Relaxed structures from a DFT study of these cases:
- a large monolayer island on the (211) surface of Mo (Im-3m); unreconstructed, the step along [01-1] (that of faces tilted towards (111)) and the step along [0-11] (that of faces tilted towards (100))
- the step along [-111] on the (211) surface of Mo (Im-3m); unreconstructed, one layer high
- the step along [01-1] (that of faces tilted towards (111)) on the (211) surface of Mo (Im-3m); unreconstructed, one layer high
- the step along [0-11] (that of faces tilted towards (100)) on the (211) surface of Mo (Im-3m); unreconstructed, one layer high

They can include metastable forms, forms that only their symmetry keeps from distorting, and reference structures, such as a clean host or a free molecule. Many lattices were held, and may come from another functional.

A slab (38 Mo atoms), relaxed in PBEsol:
38
Lattice="4.4237 0 0 2.2118 7.3358 0 0 0 29.4" pbc="T T F"
Mo 2.212 2.016 6.196
Mo 2.212 4.583 6.607
Mo 2.212 7.264 7.03
Mo 4.424 2.624 7.369
Mo 4.424 5.299 7.815
Mo 2.212 0.667 8.283
Mo 2.212 3.377 8.813
Mo 2.212 6.038 9.267
Mo 4.424 1.358 9.758
Mo 4.424 4.011 10.211
Mo 4.424 6.667 10.689
Mo 2.212 1.989 11.161
Mo 2.212 4.666 11.642
Mo 2.212 7.327 12.112
Mo 4.424 2.668 12.584
Mo 4.424 5.333 13.036
Mo 2.212 0.669 13.513
Mo 2.212 3.335 13.982
Mo 2.212 6.002 14.469
Mo 4.424 1.333 14.931
Mo 4.424 4.001 15.418
Mo 4.424 6.667 15.887
Mo 2.212 2.003 16.364
Mo 2.212 4.668 16.816
Mo 4.424 0.008 17.288
Mo 4.424 2.67 17.758
Mo 4.424 5.347 18.239
Mo 2.212 0.669 18.711
Mo 2.212 3.325 19.189
Mo 2.212 5.977 19.642
Mo 4.424 1.298 20.133
Mo 4.424 3.959 20.587
Mo 4.424 6.669 21.117
Mo 2.212 2.036 21.585
Mo 2.212 4.712 22.031
Mo 4.424 0.071 22.37
Mo 4.424 2.753 22.793
Mo 4.424 5.32 23.204

A slab (27 Mo atoms), relaxed in PBEsol:
27
Lattice="4.4237 0 0 2.2118 7.3358 0 0 0 24.3" pbc="T T F"
Mo 2.212 1.988 6.241
Mo 2.212 4.568 6.654
Mo 2.212 7.252 7.069
Mo 4.424 2.608 7.416
Mo 4.424 5.294 7.858
Mo 2.212 0.659 8.339
Mo 2.212 3.37 8.853
Mo 2.212 6.03 9.314
Mo 4.424 1.35 9.797
Mo 4.424 4.006 10.257
Mo 4.424 6.664 10.74
Mo 2.212 1.996 11.225
Mo 2.212 4.668 11.682
Mo 0 0 12.15
Mo 4.424 2.668 12.618
Mo 4.424 5.34 13.075
Mo 2.212 0.672 13.56
Mo 2.212 3.33 14.043
Mo 2.212 5.986 14.503
Mo 4.424 1.306 14.986
Mo 4.424 3.966 15.447
Mo 4.424 6.677 15.961
Mo 2.212 2.041 16.442
Mo 2.212 4.728 16.884
Mo 4.424 0.084 17.231
Mo 4.424 2.768 17.646
Mo 4.424 5.347 18.059

A slab (52 Mo atoms), relaxed in PBEsol:
52
Lattice="4.4237 0 0 2.2118 10.0145 0 0 0 29.6" pbc="T T F"
Mo 2.212 1.669 6.198
Mo 2.212 4.185 6.496
Mo 2.212 6.909 6.845
Mo 2.212 9.569 7.152
Mo 4.424 2.303 7.347
Mo 4.424 4.96 7.679
Mo 4.424 7.675 8.032
Mo 2.212 0.368 8.349
Mo 2.212 3.099 8.772
Mo 2.212 5.784 9.081
Mo 2.212 8.467 9.433
Mo 4.424 1.121 9.793
Mo 4.424 3.808 10.128
Mo 4.424 6.487 10.461
Mo 4.424 9.162 10.817
Mo 2.212 1.83 11.172
Mo 2.212 4.526 11.536
Mo 2.212 7.207 11.862
Mo 2.212 9.894 12.213
Mo 4.424 2.563 12.556
Mo 4.424 5.251 12.896
Mo 4.424 7.942 13.232
Mo 2.212 0.612 13.579
Mo 2.212 3.301 13.932
Mo 2.212 5.99 14.285
Mo 2.212 8.672 14.627
Mo 4.424 1.342 14.973
Mo 4.424 4.024 15.315
Mo 4.424 6.713 15.668
Mo 4.424 9.403 16.021
Mo 2.212 2.072 16.368
Mo 2.212 4.764 16.704
Mo 2.212 7.451 17.044
Mo 4.424 0.121 17.387
Mo 4.424 2.807 17.738
Mo 4.424 5.488 18.064
Mo 4.424 8.184 18.428
Mo 2.212 0.853 18.783
Mo 2.212 3.528 19.139
Mo 2.212 6.207 19.472
Mo 2.212 8.894 19.807
Mo 4.424 1.548 20.167
Mo 4.424 4.231 20.519
Mo 4.424 6.916 20.828
Mo 4.424 9.647 21.251
Mo 2.212 2.339 21.568
Mo 2.212 5.055 21.921
Mo 2.212 7.712 22.253
Mo 4.424 0.446 22.448
Mo 4.424 3.106 22.755
Mo 4.424 5.829 23.104
Mo 4.424 8.345 23.402

A slab (37 Mo atoms), relaxed in PBEsol:
37
Lattice="4.4237 0 0 2.2118 10.0145 0 0 0 24.4" pbc="T T F"
Mo 2.212 1.772 6.195
Mo 2.212 4.296 6.496
Mo 2.212 7.031 6.834
Mo 2.212 9.68 7.143
Mo 4.424 2.412 7.341
Mo 4.424 5.076 7.677
Mo 4.424 7.794 8.021
Mo 2.212 0.488 8.349
Mo 2.212 3.217 8.768
Mo 2.212 5.903 9.074
Mo 2.212 8.583 9.429
Mo 4.424 1.236 9.788
Mo 4.424 3.92 10.118
Mo 4.424 6.605 10.46
Mo 4.424 9.283 10.824
Mo 2.212 1.953 11.18
Mo 2.212 4.65 11.529
Mo 2.212 7.329 11.85
Mo 0 0 12.2
Mo 4.424 2.685 12.55
Mo 4.424 5.364 12.871
Mo 4.424 8.062 13.22
Mo 2.212 0.731 13.576
Mo 2.212 3.409 13.94
Mo 2.212 6.095 14.282
Mo 2.212 8.778 14.612
Mo 4.424 1.432 14.971
Mo 4.424 4.111 15.326
Mo 4.424 6.797 15.632
Mo 4.424 9.526 16.051
Mo 2.212 2.22 16.379
Mo 2.212 4.939 16.723
Mo 2.212 7.602 17.059
Mo 4.424 0.334 17.257
Mo 4.424 2.983 17.566
Mo 4.424 5.718 17.904
Mo 4.424 8.242 18.205

A slab (80 Mo atoms), relaxed in PBEsol:
80
Lattice="4.4237 0 0 2.2118 15.4036 0 0 0 29.7" pbc="T T F"
Mo 2.212 1.243 6.198
Mo 2.212 3.804 6.38
Mo 2.212 6.525 6.612
Mo 2.212 9.219 6.832
Mo 2.212 11.959 7.038
Mo 2.212 14.621 7.215
Mo 4.424 1.95 7.315
Mo 4.424 4.631 7.517
Mo 4.424 7.348 7.758
Mo 4.424 10.039 7.971
Mo 4.424 12.756 8.191
Mo 2.212 0.068 8.401
Mo 2.212 2.813 8.694
Mo 2.212 5.51 8.891
Mo 2.212 8.215 9.115
Mo 2.212 10.915 9.324
Mo 2.212 13.608 9.56
Mo 4.424 0.891 9.807
Mo 4.424 3.584 10.021
Mo 4.424 6.281 10.233
Mo 4.424 8.986 10.452
Mo 4.424 11.681 10.671
Mo 4.424 14.366 10.913
Mo 2.212 1.657 11.151
Mo 2.212 4.369 11.397
Mo 2.212 7.07 11.614
Mo 2.212 9.769 11.828
Mo 2.212 12.46 12.042
Mo 2.212 15.157 12.275
Mo 4.424 2.453 12.501
Mo 4.424 5.15 12.717
Mo 4.424 7.85 12.937
Mo 4.424 10.552 13.16
Mo 4.424 13.254 13.376
Mo 2.212 0.553 13.606
Mo 2.212 3.255 13.84
Mo 2.212 5.957 14.073
Mo 2.212 8.655 14.295
Mo 2.212 11.356 14.512
Mo 2.212 14.054 14.737
Mo 4.424 1.35 14.963
Mo 4.424 4.048 15.188
Mo 4.424 6.748 15.405
Mo 4.424 9.446 15.627
Mo 4.424 12.149 15.86
Mo 4.424 14.85 16.094
Mo 2.212 2.149 16.324
Mo 2.212 4.851 16.54
Mo 2.212 7.554 16.763
Mo 2.212 10.254 16.983
Mo 2.212 12.95 17.199
Mo 4.424 0.247 17.425
Mo 4.424 2.944 17.658
Mo 4.424 5.635 17.872
Mo 4.424 8.334 18.086
Mo 4.424 11.034 18.303
Mo 4.424 13.746 18.549
Mo 2.212 1.037 18.787
Mo 2.212 3.723 19.029
Mo 2.212 6.418 19.248
Mo 2.212 9.123 19.467
Mo 2.212 11.819 19.679
Mo 2.212 14.512 19.893
Mo 4.424 1.795 20.14
Mo 4.424 4.489 20.376
Mo 4.424 7.188 20.585
Mo 4.424 9.893 20.809
Mo 4.424 12.591 21.006
Mo 4.424 15.336 21.299
Mo 2.212 2.648 21.509
Mo 2.212 5.365 21.729
Mo 2.212 8.056 21.942
Mo 2.212 10.773 22.183
Mo 2.212 13.453 22.385
Mo 4.424 0.782 22.485
Mo 4.424 3.444 22.662
Mo 4.424 6.184 22.868
Mo 4.424 8.879 23.088
Mo 4.424 11.6 23.32
Mo 4.424 14.161 23.502

A slab (58 Mo atoms), relaxed in PBEsol:
58
Lattice="4.4237 0 0 2.2118 15.4036 0 0 0 24.8" pbc="T T F"
Mo 2.212 0.122 6.222
Mo 2.212 2.688 6.412
Mo 2.212 5.406 6.642
Mo 2.212 8.109 6.853
Mo 2.212 10.842 7.051
Mo 2.212 13.506 7.236
Mo 4.424 0.835 7.335
Mo 4.424 3.52 7.54
Mo 4.424 6.234 7.781
Mo 4.424 8.925 7.989
Mo 4.424 11.64 8.203
Mo 4.424 14.362 8.422
Mo 2.212 1.703 8.722
Mo 2.212 4.399 8.923
Mo 2.212 7.105 9.143
Mo 2.212 9.803 9.347
Mo 2.212 12.496 9.579
Mo 2.212 15.179 9.83
Mo 4.424 2.469 10.044
Mo 4.424 5.165 10.258
Mo 4.424 7.867 10.469
Mo 4.424 10.562 10.686
Mo 4.424 13.254 10.934
Mo 2.212 0.551 11.187
Mo 2.212 3.268 11.433
Mo 2.212 5.968 11.644
Mo 2.212 8.667 11.852
Mo 2.212 11.359 12.057
Mo 2.212 14.053 12.286
Mo 4.424 1.351 12.514
Mo 4.424 4.045 12.743
Mo 4.424 6.736 12.948
Mo 4.424 9.436 13.156
Mo 4.424 12.136 13.367
Mo 4.424 14.852 13.613
Mo 2.212 2.15 13.866
Mo 2.212 4.842 14.114
Mo 2.212 7.536 14.331
Mo 2.212 10.239 14.542
Mo 2.212 12.935 14.756
Mo 4.424 0.224 14.97
Mo 4.424 2.908 15.221
Mo 4.424 5.601 15.453
Mo 4.424 8.299 15.657
Mo 4.424 11.004 15.877
Mo 4.424 13.701 16.078
Mo 2.212 1.041 16.378
Mo 2.212 3.763 16.597
Mo 2.212 6.479 16.811
Mo 2.212 9.17 17.019
Mo 2.212 11.884 17.26
Mo 2.212 14.569 17.465
Mo 4.424 1.897 17.564
Mo 4.424 4.561 17.749
Mo 4.424 7.295 17.947
Mo 4.424 9.998 18.158
Mo 4.424 12.716 18.388
Mo 4.424 15.281 18.578
